Relaxed crystal structures

Si3P4 (C2/m), relaxed in r2SCAN:
{"group": "C2/m", "cell": {"a": 19.821, "b": 3.495, "c": 9.959, "beta": 108.35}, "sites": [["Si", "4i", 0.0495, 0, 0.96], ["Si", "4i", 0.4523, 0, 0.652], ["Si", "4i", 0.6479, 0, 0.2689], ["P", "4i", 0.5593, 0, 0.8245], ["P", "4i", 0.9435, 0, 0.5026], ["P", "4i", 0.1566, 0, 0.1317], ["P", "4i", 0.7585, 0, 0.4324]]}

Si3As4 (C2/m), relaxed in r2SCAN:
{"group": "C2/m", "cell": {"a": 20.382, "b": 3.671, "c": 10.26, "beta": 107.27}, "sites": [["Si", "4i", 0.0475, 0, 0.959], ["Si", "4i", 0.449, 0, 0.6527], ["Si", "4i", 0.647, 0, 0.2657], ["As", "4i", 0.5587, 0, 0.8204], ["As", "4i", 0.9383, 0, 0.4989], ["As", "4i", 0.1573, 0, 0.1255], ["As", "4i", 0.7599, 0, 0.4259]]}

Si3As4 (C2/m), relaxed in r2SCAN:
{"group": "C2/m", "cell": {"a": 37.194, "b": 3.671, "c": 11.158, "beta": 108.31}, "sites": [["Si", "4i", 0.9479, 0, 0.8532], ["Si", "4i", 0.3765, 0, 0.9507], ["Si", "4i", 0.8054, 0, 0.0524], ["Si", "4i", 0.2347, 0, 0.1554], ["Si", "4i", 0.6634, 0, 0.2574], ["Si", "4i", 0.0917, 0, 0.3568], ["As", "4i", 0.4908, 0, 0.8812], ["As", "4i", 0.9186, 0, 0.0145], ["As", "4i", 0.3478, 0, 0.1132], ["As", "4i", 0.7771, 0, 0.2163], ["As", "4i", 0.2059, 0, 0.3184], ["As", "4i", 0.6343, 0, 0.4198], ["As", "4i", 0.0599, 0, 0.5131], ["As", "4i", 0.5148, 0, 0.4137]]}

Si3P4 (C2/m), relaxed in r2SCAN:
{"group": "C2/m", "cell": {"a": 36.038, "b": 3.498, "c": 10.823, "beta": 105.24}, "sites": [["Si", "4i", 0.9503, 0, 0.863], ["Si", "4i", 0.3776, 0, 0.9587], ["Si", "4i", 0.8052, 0, 0.0563], ["Si", "4i", 0.233, 0, 0.1551], ["Si", "4i", 0.6605, 0, 0.2528], ["Si", "4i", 0.0877, 0, 0.3505], ["P", "4i", 0.4917, 0, 0.8918], ["P", "4i", 0.9179, 0, 0.0164], ["P", "4i", 0.3456, 0, 0.113], ["P", "4i", 0.7735, 0, 0.2119], ["P", "4i", 0.2011, 0, 0.31], ["P", "4i", 0.6283, 0, 0.4074], ["P", "4i", 0.0551, 0, 0.5052], ["P", "4i", 0.5147, 0, 0.4206]]}

Si3P4 (P21/m), relaxed in r2SCAN:
{"group": "P2_1/m", "cell": {"a": 19.857, "b": 3.499, "c": 12.498, "beta": 104.78}, "sites": [["Si", "2e", 0.5954, 0.25, 0.8085], ["Si", "2e", 0.7531, 0.75, 0.9197], ["Si", "2e", 0.9095, 0.25, 0.031], ["Si", "2e", 0.0661, 0.75, 0.1424], ["Si", "2e", 0.2223, 0.25, 0.2532], ["Si", "2e", 0.3798, 0.75, 0.3664], ["P", "2e", 0.6905, 0.25, 0.9549], ["P", "2e", 0.847, 0.75, 0.0676], ["P", "2e", 0.0036, 0.25, 0.1787], ["P", "2e", 0.16, 0.75, 0.2904], ["P", "2e", 0.3165, 0.25, 0.4006], ["P", "2e", 0.469, 0.75, 0.523], ["P", "2e", 0.5247, 0.75, 0.8191], ["P", "2e", 0.5386, 0.75, 1.0034]]}

Si3As4 (P21/m), relaxed in r2SCAN:
{"group": "P2_1/m", "cell": {"a": 20.5, "b": 3.676, "c": 13.04, "beta": 104.03}, "sites": [["Si", "2e", 0.5954, 0.25, 0.798], ["Si", "2e", 0.7526, 0.75, 0.9108], ["Si", "2e", 0.9088, 0.25, 0.0249], ["Si", "2e", 0.065, 0.75, 0.1391], ["Si", "2e", 0.2211, 0.25, 0.2529], ["Si", "2e", 0.3781, 0.75, 0.3673], ["As", "2e", 0.6887, 0.25, 0.9478], ["As", "2e", 0.8447, 0.75, 0.0622], ["As", "2e", 1.0009, 0.25, 0.1763], ["As", "2e", 0.1571, 0.75, 0.2904], ["As", "2e", 0.3134, 0.25, 0.4036], ["As", "2e", 0.4662, 0.75, 0.5259], ["As", "2e", 0.5227, 0.75, 0.8079], ["As", "2e", 0.5419, 0.75, 1.004]]}

Si3P4 (P21/m), relaxed in r2SCAN:
{"group": "P2_1/m", "cell": {"a": 20.193, "b": 3.51, "c": 8.838, "beta": 92.16}, "sites": [["Si", "2e", 0.6546, 0.25, 0.3521], ["Si", "2e", 0.7998, 0.75, 0.2645], ["Si", "2e", 0.9447, 0.25, 0.1735], ["Si", "2e", 0.0894, 0.75, 0.0819], ["Si", "2e", 0.2341, 0.25, 0.991], ["Si", "2e", 0.3797, 0.75, 0.9047], ["P", "2e", 0.7656, 0.25, 0.4028], ["P", "2e", 0.9109, 0.75, 0.3121], ["P", "2e", 0.0558, 0.25, 0.2207], ["P", "2e", 0.2003, 0.75, 0.1294], ["P", "2e", 0.3447, 0.25, 0.0414], ["P", "2e", 0.6206, 0.75, 0.4929], ["P", "2e", 0.5129, 0.75, 0.4221], ["P", "2e", 0.4941, 0.75, 0.9164]]}

Si3P4 (C2/m), relaxed in r2SCAN:
{"group": "C2/m", "cell": {"a": 34.954, "b": 3.496, "c": 17.29, "beta": 106.1}, "sites": [["Si", "4i", 0.8539, 0, 0.1409], ["Si", "4i", 0.4349, 0, 0.1052], ["Si", "4i", 0.0157, 0, 0.0691], ["Si", "4i", 0.5964, 0, 0.0332], ["Si", "4i", 0.1776, 0, -0.0015], ["Si", "4i", 0.1452, 0, 0.6253], ["Si", "4i", 0.7259, 0, 0.5879], ["Si", "4i", 0.3068, 0, 0.5498], ["Si", "4i", 0.8885, 0, 0.513], ["P", "4i", 0.9214, 0, 0.1756], ["P", "4i", 0.5023, 0, 0.1399], ["P", "4i", 0.0831, 0, 0.1042], ["P", "4i", 0.6638, 0, 0.0688], ["P", "4i", 0.3307, 0, 0.1981], ["P", "4i", 0.2453, 0, 0.0393], ["P", "4i", 0.2128, 0, 0.6587], ["P", "4i", 0.7935, 0, 0.6209], ["P", "4i", 0.3746, 0, 0.5836], ["P", "4i", 0.6221, 0, 0.6826], ["P", "4i", 0.9565, 0, 0.5502], ["P", "4i", 0.4667, 0, 0.4713]]}

Si3As4 (C2/m), relaxed in r2SCAN:
{"group": "C2/m", "cell": {"a": 20.252, "b": 3.676, "c": 19.626, "beta": 104.3}, "sites": [["Si", "4i", 0.0451, 0, 0.9728], ["Si", "4i", 0.4383, 0, 0.8236], ["Si", "4i", 0.8341, 0, 0.6711], ["Si", "4i", 0.6517, 0, 0.1221], ["Si", "4i", 0.2571, 0, 0.2742], ["Si", "4i", 0.0528, 0, 0.485], ["As", "4i", 0.5507, 0, 0.8976], ["As", "4i", 0.9448, 0, 0.7492], ["As", "4i", 0.1576, 0, 0.047], ["As", "4i", 0.7628, 0, 0.1988], ["As", "4i", 0.3255, 0, 0.5909], ["As", "4i", 0.3708, 0, 0.3485], ["As", "4i", 0.5499, 0, 0.4072], ["As", "4i", 0.1555, 0, 0.5766]]}
